Relaxed point defects in RbYZnSe3 (Cmcm)

Each is one defect in a periodic cell, named by the atoms that it adds and removes. Nearby atoms may have rearranged, and its site needn't be the most stable one. Unless it was free, the lattice is the bulk crystal's, which may come from another functional.

One Se vacancy (Rb8Se23Y8Zn8, charge +2), loosely relaxed in r2SCAN:
47
Lattice="6.2087 -7.6468 0 10.3478 7.6468 0 -2.0696 -7.6468 10.9565" pbc="T T T"
Y 12.479 -0.03 0.004
Y 16.505 -0.028 0.003
Se 10.281 -1.87 0.655
Se 2.152 -1.846 0.657
Se 8.291 5.735 0.684
Se 6.207 -6.758 2.739
Rb 12.433 -3.908 2.727
Se 4.102 0.899 2.7
Se 8.33 0.882 2.699
Se 12.421 0.858 2.737
Zn 10.397 -0.669 2.755
Zn 2.028 -0.646 2.755
Zn 14.499 -0.617 2.751
Rb 10.364 3.726 2.759
Rb 4.059 -4.003 2.915
Rb 8.321 -3.972 2.935
Zn 6.21 -0.13 3.122
Se 6.2 -1.894 4.682
Se 4.144 -9.539 4.815
Se 2.033 -1.905 4.817
Se 10.382 -1.927 4.816
Y 2.095 -7.666 5.486
Y 6.189 -7.655 5.488
Y 10.282 -7.711 5.527
Y 8.344 -0.072 5.524
Se 12.417 -5.873 6.056
Se 8.281 -5.791 6.136
Se 10.355 1.839 6.104
Se 4.143 -5.78 6.196
Rb 4.099 -11.375 7.89
Rb 10.405 -3.726 8.089
Se 10.352 -8.585 8.219
Zn 4.141 -7.068 8.246
Zn 8.321 -7.06 8.189
Zn 12.419 -7.076 8.177
Zn -0.053 -7.043 8.177
Rb 2.063 -3.732 8.169
Rb 6.207 -3.746 8.207
Se 8.278 -0.938 8.217
Se 2.049 -8.523 8.285
Se 6.221 -8.543 8.276
Se 6.055 -13.3 10.202
Se 12.424 -5.776 10.226
Se 8.414 -5.683 10.217
Se 4.134 -5.905 10.387
Y 1.805 -7.397 10.877
Y 6.465 -7.423 10.88

One Se vacancy (Rb8Se23Y8Zn8, charge -2), loosely relaxed in r2SCAN:
47
Lattice="6.2087 -7.6468 0 10.3478 7.6468 0 -2.0696 -7.6468 10.9565" pbc="T T T"
Y 4.112 -0.055 0.044
Y 12.447 -0.051 0.048
Y 6.214 -7.639 0.351
Se 2.104 -1.91 0.682
Se 6.231 -1.93 0.673
Se 10.327 -1.904 0.686
Se 14.461 -1.904 0.677
Zn 4.424 -7.872 2.737
Rb 4.094 -3.972 2.738
Rb 8.275 -4.047 2.735
Rb 12.461 -3.88 2.741
Zn 6.245 -0.598 2.725
Zn 10.314 -0.578 2.747
Zn 1.803 -0.239 2.739
Se 4.265 0.901 2.733
Se 8.274 0.887 2.737
Se 12.304 0.908 2.742
Rb 10.331 3.793 2.736
Se 2.102 -1.914 4.794
Se 6.221 -1.918 4.787
Se 10.321 -1.913 4.799
Se 14.46 -1.899 4.797
Y 6.215 -7.638 5.126
Y 4.109 -0.052 5.428
Y 12.443 -0.052 5.428
Y 8.274 -0.041 5.528
Se 4.161 -5.789 6.098
Se 8.27 -5.773 6.113
Se 12.413 -5.813 6.182
Se 10.348 1.825 6.174
Se 6.208 -8.547 8.122
Rb 2.068 -3.737 8.135
Rb 4.14 -11.378 8.178
Se 2.066 -8.548 8.214
Se 10.35 -8.541 8.216
Zn 4.159 -7.079 8.158
Zn 8.252 -7.08 8.164
Zn -0.027 -7.078 8.267
Zn 12.447 -7.074 8.269
Rb 6.207 -3.732 8.255
Rb 10.345 -3.738 8.307
Se 8.278 -0.901 8.309
Se 4.125 -5.817 10.247
Se -0.016 -5.782 10.325
Se 8.269 -5.821 10.255
Se 12.434 -5.782 10.33
Y 6.199 -7.688 10.903

One Y vacancy (Rb8Se24Y7Zn8, charge -3), loosely relaxed in r2SCAN:
47
Lattice="6.2087 -7.6468 0 10.3478 7.6468 0 -2.0696 -7.6468 10.9565" pbc="T T T"
Y 12.536 -0.015 -0.001
Se 2.208 -1.969 0.695
Se 14.33 -2.007 0.716
Se 10.33 -1.863 0.668
Se 6.223 -1.846 0.665
Rb 4.19 -3.974 2.627
Rb 8.249 -3.975 2.554
Zn 1.979 -0.61 2.63
Zn 14.588 -0.607 2.625
Rb 10.361 3.788 2.572
Zn 6.199 -0.558 2.717
Zn 10.357 -0.562 2.709
Se 4.134 0.915 2.745
Se 8.279 0.927 2.732
Se 12.415 0.914 2.745
Se 6.215 -6.761 2.758
Rb 12.387 -3.921 2.776
Se 4.132 -9.509 4.785
Se 2.081 -1.875 4.785
Se 6.202 -1.884 4.751
Se 10.336 -1.875 4.756
Y 6.214 -7.644 5.414
Y 4.138 -0.005 5.472
Y 8.27 -0.013 5.531
Y 12.416 -0.005 5.473
Se 4.148 -5.784 6.193
Se 8.283 -5.775 6.2
Se 12.402 -5.782 6.162
Se 10.352 1.854 6.158
Se 2.068 -8.574 8.199
Se 6.208 -8.586 8.212
Se 10.353 -8.571 8.198
Zn 4.128 -7.102 8.238
Zn 8.287 -7.099 8.236
Rb 2.097 -3.737 8.172
Se 8.27 -0.895 8.186
Zn -0.103 -7.049 8.318
Zn 12.509 -7.045 8.318
Rb 10.294 -3.684 8.321
Rb 4.124 -11.446 8.379
Rb 6.236 -3.681 8.394
Se 0.153 -5.653 10.23
Se 4.153 -5.798 10.278
Se 8.26 -5.809 10.287
Se 12.278 -5.69 10.254
Y 1.948 -7.645 10.945
Y 6.207 -7.653 10.951

One Zn vacancy (Rb8Se24Y8Zn7, charge -2), loosely relaxed in r2SCAN:
47
Lattice="6.2087 -7.6468 0 10.3478 7.6468 0 -2.0696 -7.6468 10.9565" pbc="T T T"
Y 4.225 -0.062 0.11
Y 8.208 -0.066 0.105
Se 6.22 -1.938 0.503
Se 2.048 -1.878 0.693
Se 10.388 -1.877 0.696
Se 14.488 -1.869 0.68
Se 6.164 -6.713 2.735
Rb 12.419 -4.009 2.738
Rb 4.242 -3.754 2.734
Rb 8.195 -3.8 2.738
Zn 14.484 -0.573 2.735
Zn 2.054 -0.514 2.731
Zn 10.376 -0.518 2.737
Se 8.393 0.935 2.735
Se 12.468 0.946 2.735
Se 4.005 0.971 2.732
Rb 10.368 3.727 2.735
Se 4.135 -9.517 4.789
Se 2.044 -1.87 4.775
Se 10.384 -1.878 4.776
Se 6.21 -1.944 4.965
Y 4.23 -0.058 5.356
Y 8.202 -0.069 5.369
Y 2.057 -7.641 5.487
Y 6.221 -7.641 5.484
Se 8.312 -5.804 6.142
Se 4.138 -5.782 6.173
Se 12.432 -5.765 6.155
Se 10.326 1.857 6.155
Rb 6.22 -3.708 8.101
Se 6.225 -8.55 8.207
Se 2.061 -8.545 8.212
Se 10.336 -8.545 8.217
Zn -0.001 -7.061 8.216
Zn 4.147 -7.086 8.238
Zn 8.277 -7.057 8.212
Zn 12.418 -7.085 8.19
Rb 2.067 -3.738 8.232
Rb 10.346 -3.738 8.2
Se 8.292 -0.903 8.222
Rb 4.15 -11.356 8.328
Se 0.029 -5.805 10.285
Se 4.149 -5.771 10.276
Se 8.249 -5.786 10.274
Se 12.411 -5.785 10.258
Y -2.055 -7.644 10.944
Y 10.332 -7.639 10.94

One interstitial Se atom (Rb8Se25Y8Zn8, charge -2), relaxed in r2SCAN:
49
Lattice="6.2087 -7.6468 0 10.3478 7.6468 0 -2.0696 -7.6468 10.9565" pbc="T T T"
Y 6.078 -7.241 0.049
Y 4.097 -0.439 0.038
Y 8.415 0.311 0.099
Se 6.738 -1.764 0.317
Se 1.483 -1.698 0.308
Se 14.413 -1.681 0.634
Se 10.454 -1.683 0.684
Se 4.08 -2.908 1.54
Rb 8.286 -3.963 2.539
Zn 5.717 -1.425 2.542
Zn 2.48 -1.318 2.55
Rb 12.389 -3.937 2.65
Se 4.11 0.719 2.647
Rb 10.441 3.842 2.585
Zn 14.482 -0.477 2.741
Se 6.094 -6.633 2.821
Zn 10.398 -0.429 2.761
Se 12.455 1.021 2.81
Se 8.457 1.116 2.774
Rb 4.165 -4.216 4.196
Se 14.475 -1.875 4.758
Se 10.318 -1.817 4.77
Se 2.01 -1.832 4.886
Se 6.303 -1.784 4.85
Y 10.341 -7.564 5.379
Y 8.301 0.166 5.406
Y 6.186 -7.638 5.476
Y 12.416 -0.052 5.51
Se 12.376 -5.653 6.017
Se 8.25 -5.709 6.062
Se 0.104 -5.738 6.194
Se 4.115 -5.997 6.57
Rb 10.237 -3.607 8.032
Zn 8.3 -6.956 8.15
Zn 12.373 -6.923 8.104
Rb 4.231 -11.348 8.208
Se 2.029 -8.676 8.219
Se 10.344 -8.447 8.164
Se 8.211 -0.715 8.155
Se 6.358 -8.528 8.251
Zn 0.008 -7.032 8.261
Rb 2.114 -3.707 8.431
Rb 6.179 -3.621 8.356
Zn 4.178 -7.319 8.54
Se 12.291 -5.55 10.078
Se 8.364 -5.564 10.158
Se 0.116 -5.762 10.304
Se 4.041 -5.819 10.42
Y 10.372 -7.46 10.946

One interstitial Rb atom (Rb9Se24Y8Zn8, charge +1), relaxed in r2SCAN:
49
Lattice="6.2087 -7.6468 0 10.3478 7.6468 0 -2.0696 -7.6468 10.9565" pbc="T T T"
Se 14.495 -1.875 0.649
Se 10.369 -1.835 0.649
Se 6.294 -1.695 0.591
Se 2.023 -1.767 0.662
Rb 4.264 -4.011 1.125
Se 6.124 -6.631 2.686
Rb 12.433 -3.909 2.691
Rb 8.286 -3.841 2.679
Zn 14.489 -0.557 2.699
Zn 2.006 -0.457 2.702
Zn 6.214 -0.492 2.69
Zn 10.403 -0.535 2.7
Se 4.108 0.98 2.699
Se 8.335 0.961 2.709
Se 12.472 0.965 2.695
Rb 10.336 3.773 2.691
Rb 4.001 -4.017 4.187
Se 10.371 -1.872 4.73
Se 6.226 -1.774 4.743
Se 4.149 -9.504 4.756
Se 1.953 -1.717 4.773
Y 10.308 -7.558 5.406
Y 8.338 0.024 5.403
Y 6.146 -7.589 5.504
Y 12.418 -0.066 5.489
Se 12.442 -5.794 6.012
Se 8.229 -5.726 6.113
Se 10.415 1.86 6.115
Se 4.084 -5.923 6.467
Rb 4.167 -11.378 7.942
Zn 12.42 -7.3 7.919
Rb 10.359 -3.767 7.971
Se 10.29 -8.63 8.087
Se 8.334 -0.982 8.114
Se 6.26 -8.574 8.236
Zn 0.001 -7.061 8.184
Zn 8.292 -7.036 8.162
Se 2.026 -8.621 8.265
Rb 6.223 -3.736 8.34
Zn 4.135 -7.254 8.429
Rb 2.034 -3.748 8.388
Se 12.391 -5.968 9.875
Se 6.126 -13.397 10.231
Se 8.379 -5.74 10.221
Se 4.145 -5.738 10.331
Y 8.237 -0.018 10.849
Y 10.359 -7.703 10.861
Y 2.04 -7.536 10.944
Y 6.295 -7.536 10.938

One interstitial Y atom (Rb8Se24Y9Zn8, charge +3), loosely relaxed in r2SCAN:
49
Lattice="6.2087 -7.6468 0 10.3478 7.6468 0 -2.0696 -7.6468 10.9565" pbc="T T T"
Y 8.181 -0.082 0.009
Y 10.374 7.583 0.001
Y 12.396 2.996 0.542
Se 2.108 -1.924 0.748
Se 6.172 -1.929 0.707
Se 10.274 -1.944 0.68
Se 8.375 5.647 0.746
Zn 10.265 -0.508 2.645
Se 12.43 1.031 2.557
Se 6.235 -6.771 2.703
Zn 6.221 -0.61 2.749
Zn 14.557 -0.588 2.728
Se 4.129 0.869 2.705
Se 8.252 0.956 2.681
Rb 8.29 -3.935 2.769
Rb 12.36 -3.93 2.785
Zn 2.083 -0.577 2.855
Rb 4.367 -3.911 3.357
Rb 10.123 3.746 3.416
Se 10.394 -1.72 4.701
Se 4.019 -9.381 4.832
Se 2.062 -1.853 4.88
Se 6.299 -1.794 4.859
Y 4.17 0.037 5.413
Y 8.314 0.088 5.449
Y 6.176 -7.618 5.494
Y 2.048 -7.509 5.545
Se 8.276 -5.773 6.099
Se 12.438 -5.726 6.119
Se 4.15 -5.714 6.215
Se -0.014 -5.691 6.253
Rb 10.336 -3.548 7.547
Se 10.366 -8.615 8.133
Zn 8.32 -7.147 8.07
Zn 12.395 -7.127 8.066
Se 2.069 -8.519 8.212
Se 6.222 -8.524 8.221
Zn 4.154 -7.029 8.247
Rb 6.251 -3.745 8.178
Se 8.264 -0.876 8.221
Rb 4.138 -11.337 8.302
Zn -0.011 -7.036 8.267
Rb 2.037 -3.739 8.307
Se 8.329 -5.86 10.194
Se 12.367 -5.86 10.215
Se 4.171 -5.758 10.311
Se -0.031 -5.837 10.363
Y 10.367 -8.095 10.867
Y 2.146 -7.606 10.932

One interstitial Zn atom (Rb8Se24Y8Zn9, charge +2), loosely relaxed in r2SCAN:
49
Lattice="6.2087 -7.6468 0 10.3478 7.6468 0 -2.0696 -7.6468 10.9565" pbc="T T T"
Y 8.237 -0.017 0.027
Y 10.338 7.487 0.008
Zn 12.426 2.964 0.318
Se 2.086 -2.214 0.68
Se 6.266 -1.945 0.693
Se 10.306 -1.881 0.699
Se 8.274 5.676 0.728
Se 12.425 1.078 2.571
Se 6.288 -6.87 2.688
Zn 6.23 -0.628 2.744
Zn 10.32 -0.462 2.684
Zn 14.486 -0.547 2.717
Se 4.087 0.749 2.674
Se 8.24 0.964 2.711
Rb 8.322 -3.963 2.783
Rb 12.335 -3.934 2.795
Zn 2.084 -0.796 2.789
Rb 4.335 -3.953 3.132
Rb 10.197 3.749 3.171
Se 10.375 -1.719 4.738
Se 4.048 -9.402 4.809
Se 6.279 -1.83 4.845
Se 2.069 -1.917 4.905
Y 4.155 0.001 5.429
Y 6.202 -7.638 5.484
Y 2.065 -7.496 5.479
Y 8.285 0.093 5.463
Se 8.285 -5.758 6.087
Se 12.4 -5.715 6.122
Se -0.013 -5.687 6.233
Se 4.176 -5.705 6.172
Rb 10.313 -3.551 7.709
Zn 8.354 -7.006 8.147
Se 2.089 -8.527 8.157
Se 6.269 -8.462 8.241
Se 10.347 -8.54 8.184
Zn -0.011 -7.051 8.241
Zn 4.167 -7.017 8.212
Zn 12.335 -6.996 8.161
Rb 6.209 -3.71 8.196
Se 8.203 -0.832 8.213
Rb 4.172 -11.338 8.324
Rb 2.047 -3.729 8.332
Se 4.117 -5.803 10.31
Se 12.374 -5.754 10.317
Se 8.357 -5.698 10.273
Se -0.019 -5.95 10.386
Y 10.345 -7.882 10.924
Y 2.144 -7.753 10.907

Se in place of one Zn atom (Rb8Se25Y8Zn7, charge +2), loosely relaxed in r2SCAN:
48
Lattice="6.2087 -7.6468 0 10.3478 7.6468 0 -2.0696 -7.6468 10.9565" pbc="T T T"
Se 2.063 -1.878 0.631
Se 10.362 -1.901 0.651
Se 8.291 5.747 0.672
Se 6.184 -1.859 0.837
Se 6.182 -6.744 2.737
Rb 4.051 -3.987 2.742
Rb 12.451 -3.957 2.737
Rb 8.299 -3.917 2.741
Zn 1.922 -0.687 2.726
Zn 14.5 -0.617 2.734
Se 6.203 -0.396 2.735
Se 3.897 0.93 2.716
Se 12.442 0.862 2.737
Rb 10.396 3.764 2.73
Zn 10.498 -0.72 2.75
Se 8.527 0.912 2.756
Se 6.19 -1.852 4.638
Se 4.153 -9.539 4.8
Se 2.065 -1.871 4.824
Se 10.366 -1.919 4.838
Y 2.116 -7.665 5.483
Y 6.18 -7.646 5.483
Y 10.21 -7.551 5.536
Y 8.414 0.049 5.539
Se 0.065 -5.761 6.148
Se 12.421 -5.82 6.052
Se 4.153 -5.767 6.198
Se 8.215 -5.719 6.187
Rb 4.123 -11.395 7.99
Se 2.083 -8.547 8.248
Se 10.359 -8.545 8.175
Zn -0.004 -7.055 8.205
Zn 8.275 -7.055 8.221
Zn 12.426 -7.035 8.168
Rb 2.088 -3.723 8.245
Rb 10.366 -3.722 8.189
Se 8.271 -0.917 8.187
Se 6.203 -8.561 8.25
Zn 4.151 -7.035 8.262
Rb 6.185 -3.745 8.442
Se 6.139 -13.377 10.244
Se 12.422 -5.76 10.228
Se 8.335 -5.764 10.281
Se 4.138 -5.818 10.378
Y 10.396 -7.664 10.948
Y 1.933 -7.561 10.885
Y 6.336 -7.589 10.899
Y 14.445 -7.648 10.944

Rb in place of one Y atom (Rb9Se24Y7Zn8, charge -2), relaxed in r2SCAN:
48
Lattice="6.2087 -7.6468 0 10.3478 7.6468 0 -2.0696 -7.6468 10.9565" pbc="T T T"
Se 6.242 -1.862 0.673
Se 10.322 -1.86 0.671
Se 2.346 -2.042 0.817
Se 14.212 -2.039 0.824
Rb 8.264 -3.948 2.622
Zn 6.195 -0.555 2.709
Zn 10.365 -0.548 2.698
Se 4.122 0.916 2.747
Se 8.277 0.96 2.686
Rb 10.358 3.779 2.669
Rb 4.223 -3.993 2.816
Zn 2.057 -0.649 2.751
Zn 14.504 -0.636 2.756
Se 12.425 0.931 2.75
Rb 12.347 -3.944 2.868
Se 6.222 -6.782 2.951
Se 10.327 -1.844 4.747
Se 6.218 -1.854 4.752
Se 4.115 -9.549 4.865
Se 2.098 -1.913 4.861
Y 8.274 0.064 5.407
Y 6.214 -7.71 5.54
Y 4.14 -0.002 5.474
Y 12.416 0 5.475
Se 12.387 -5.734 6.095
Se 10.372 1.905 6.092
Se 4.16 -5.805 6.202
Se 8.27 -5.797 6.195
Se 8.265 -0.872 7.994
Rb 2.138 -3.706 8.093
Rb 10.265 -3.659 8.14
Se 2.062 -8.58 8.198
Se 10.363 -8.567 8.2
Zn 8.294 -7.09 8.242
Zn -0.022 -7.015 8.198
Zn 12.43 -7.006 8.2
Rb 4.129 -11.428 8.29
Se 6.212 -8.605 8.259
Zn 4.122 -7.101 8.252
Rb 6.223 -3.703 8.321
Se 0.266 -5.616 10.132
Se 12.151 -5.618 10.138
Se 4.164 -5.79 10.28
Se 8.246 -5.783 10.278
Y 2.031 -7.654 10.95
Y 6.21 -7.646 10.952
Y 10.384 -7.645 10.955
Rb 8.278 -0.014 10.953

Y in place of one Rb atom (Rb7Se24Y9Zn8, charge +2), loosely relaxed in r2SCAN:
48
Lattice="6.2087 -7.6468 0 10.3478 7.6468 0 -2.0696 -7.6468 10.9565" pbc="T T T"
Y 4.147 -0.043 0.014
Se 2.071 -1.94 0.673
Se 6.237 -1.912 0.672
Se 14.411 -1.959 0.771
Se 10.403 -1.914 0.781
Se 6.313 -6.751 2.734
Rb 4.154 -3.987 2.734
Rb 8.288 -3.982 2.734
Y 12.396 -2.4 2.736
Zn 2.155 -0.663 2.735
Zn 6.171 -0.637 2.735
Zn 14.753 -0.507 2.733
Zn 10.049 -0.432 2.735
Se 12.42 0.668 2.734
Se 4.16 0.886 2.736
Se 8.137 0.998 2.734
Rb 10.39 3.626 2.739
Se 14.406 -1.96 4.698
Se 10.398 -1.911 4.689
Se 2.066 -1.936 4.799
Se 6.232 -1.916 4.795
Y 6.281 -7.684 5.503
Y 4.152 -0.045 5.457
Y 8.192 0.018 5.5
Y 2.064 -7.566 5.592
Se 4.179 -5.826 6.114
Se 8.295 -5.821 6.147
Se 12.403 -5.792 6.186
Se 10.309 1.843 6.157
Rb 6.203 -3.777 8.131
Se 2.073 -8.596 8.206
Se 6.211 -8.6 8.219
Se 10.349 -8.595 8.224
Zn -0.012 -7.109 8.22
Zn 4.149 -7.086 8.205
Zn 8.271 -7.096 8.203
Zn 12.429 -7.094 8.222
Rb 2.07 -3.779 8.153
Se 8.277 -0.968 8.211
Rb 4.137 -11.423 8.295
Rb 10.352 -3.783 8.274
Se 4.118 -5.794 10.247
Se 0.006 -5.822 10.271
Se 8.241 -5.803 10.276
Se 12.456 -5.833 10.311
Y 10.34 -7.568 10.835
Y -1.991 -7.684 10.924
Y 6.128 -7.628 10.928

Y in place of one Zn atom (Rb8Se24Y9Zn7, charge +1), loosely relaxed in r2SCAN:
48
Lattice="6.2087 -7.6468 0 10.3478 7.6468 0 -2.0696 -7.6468 10.9565" pbc="T T T"
Y 12.443 0.011 0.008
Y 16.533 0.007 0.008
Se 6.21 -1.934 0.53
Se 2.041 -1.887 0.659
Se 10.382 -1.886 0.666
Se 14.492 -1.875 0.67
Se 6.175 -6.73 2.736
Rb 4.097 -3.953 2.738
Rb 8.26 -3.906 2.734
Rb 12.442 -3.888 2.735
Zn 1.963 -0.639 2.734
Zn 10.454 -0.631 2.736
Zn 14.493 -0.599 2.737
Y 6.214 -0.449 2.736
Se 12.454 0.908 2.736
Se 3.921 0.958 2.736
Se 8.504 0.97 2.738
Rb 10.385 3.773 2.738
Se 4.141 -9.523 4.802
Se 2.04 -1.878 4.815
Se 10.381 -1.889 4.806
Se 6.209 -1.936 4.942
Y 2.098 -7.64 5.465
Y 6.183 -7.635 5.464
Y 10.248 -7.646 5.584
Y 8.385 -0.004 5.582
Se 12.424 -5.83 6.083
Se 0.03 -5.758 6.164
Se 4.142 -5.767 6.195
Se 8.258 -5.752 6.161
Rb 4.13 -11.37 8.186
Se 2.058 -8.555 8.195
Se 6.219 -8.562 8.193
Se 10.336 -8.556 8.237
Zn 4.14 -7.06 8.245
Zn 12.422 -7.065 8.187
Zn -0.004 -7.04 8.218
Zn 8.273 -7.04 8.213
Rb 6.197 -3.722 8.242
Rb 10.364 -3.735 8.179
Se 8.291 -0.916 8.235
Rb 2.084 -3.736 8.253
Se 12.417 -5.77 10.236
Se -0.028 -5.755 10.272
Se 8.301 -5.75 10.263
Se 4.137 -5.829 10.351
Y 1.967 -7.653 10.849
Y 6.315 -7.644 10.845

Zn in place of one Rb atom (Rb7Se24Y8Zn9, charge +1), loosely relaxed in r2SCAN:
48
Lattice="6.2087 -7.6468 0 10.3478 7.6468 0 -2.0696 -7.6468 10.9565" pbc="T T T"
Y 4.15 -0.11 0.01
Se 2.035 -1.985 0.666
Se 6.273 -1.97 0.669
Se 10.516 -1.891 0.837
Se 14.316 -1.894 0.833
Se 6.315 -6.731 2.737
Rb 8.471 -3.993 2.735
Rb 4.188 -3.938 2.737
Zn 12.392 -1.944 2.735
Zn 2.124 -0.707 2.73
Zn 6.208 -0.692 2.736
Zn 10.158 -0.363 2.735
Zn 14.622 -0.368 2.731
Se 4.159 0.781 2.736
Se 8.146 0.959 2.733
Se 12.401 0.977 2.737
Rb 10.201 3.709 2.734
Se 10.506 -1.886 4.634
Se 14.302 -1.895 4.632
Se 2.029 -1.974 4.802
Se 6.266 -1.974 4.802
Y 6.237 -7.718 5.478
Y 2.061 -7.543 5.536
Y 4.155 -0.109 5.46
Y 8.238 -0.031 5.473
Se 8.288 -5.877 6.131
Se 12.41 -5.857 6.157
Se 4.195 -5.827 6.165
Se 10.296 1.845 6.19
Se 2.059 -8.616 8.186
Se 6.213 -8.644 8.215
Se 10.343 -8.615 8.24
Zn -0.014 -7.133 8.234
Zn 4.143 -7.14 8.225
Zn 8.268 -7.136 8.199
Zn 12.427 -7.139 8.197
Rb 2.085 -3.808 8.245
Rb 6.197 -3.795 8.167
Rb 10.359 -3.809 8.186
Se 8.284 -1 8.214
Rb 4.128 -11.442 8.259
Se 8.217 -5.804 10.243
Se 0.003 -5.869 10.299
Se 4.128 -5.865 10.27
Se 12.47 -5.826 10.257
Y 10.34 -7.543 10.891
Y 6.168 -7.679 10.953
Y 8.308 -0.073 10.95

Zn in place of one Y atom (Rb8Se24Y7Zn9, charge -1), relaxed in r2SCAN:
48
Lattice="6.2087 -7.6468 0 10.3478 7.6468 0 -2.0696 -7.6468 10.9565" pbc="T T T"
Zn 6.202 -7.65 0.011
Se 1.913 -1.769 0.644
Se 6.183 -1.85 0.659
Se 10.373 -1.875 0.662
Se 8.424 5.845 0.651
Rb 4.102 -3.893 2.639
Rb 8.266 -3.922 2.684
Rb 12.465 -3.891 2.69
Zn 6.193 -0.567 2.723
Zn 10.358 -0.581 2.721
Zn 14.56 -0.565 2.72
Zn 2.01 -0.545 2.72
Se 4.133 0.929 2.737
Se 8.282 0.9 2.73
Se 12.427 0.902 2.733
Rb 10.352 3.743 2.726
Se 6.204 -6.688 2.762
Se 4.145 -9.508 4.796
Se 2.065 -1.856 4.786
Se 6.187 -1.888 4.758
Se 10.36 -1.885 4.766
Y 6.209 -7.61 5.441
Y 2.071 -7.648 5.476
Y 4.141 -0.002 5.475
Y 8.274 -0.041 5.509
Se 4.127 -5.761 6.183
Se 8.297 -5.769 6.189
Se 12.421 -5.792 6.166
Se 10.342 1.856 6.155
Rb 4.133 -11.392 8.228
Se 2.061 -8.551 8.218
Se 10.354 -8.578 8.21
Se 6.206 -8.549 8.219
Zn -0.076 -7.083 8.235
Zn 4.131 -7.067 8.227
Zn 8.294 -7.083 8.229
Zn 12.484 -7.11 8.229
Se 8.285 -0.964 8.187
Rb 2.023 -3.761 8.27
Rb 10.386 -3.757 8.309
Rb 6.22 -3.728 8.259
Se 6.058 -13.496 10.304
Se 12.57 -5.882 10.305
Se 4.114 -5.779 10.29
Se 8.306 -5.796 10.291
Y 10.436 -7.665 10.953
Y 1.979 -7.632 10.952
Y 6.211 -7.648 10.953
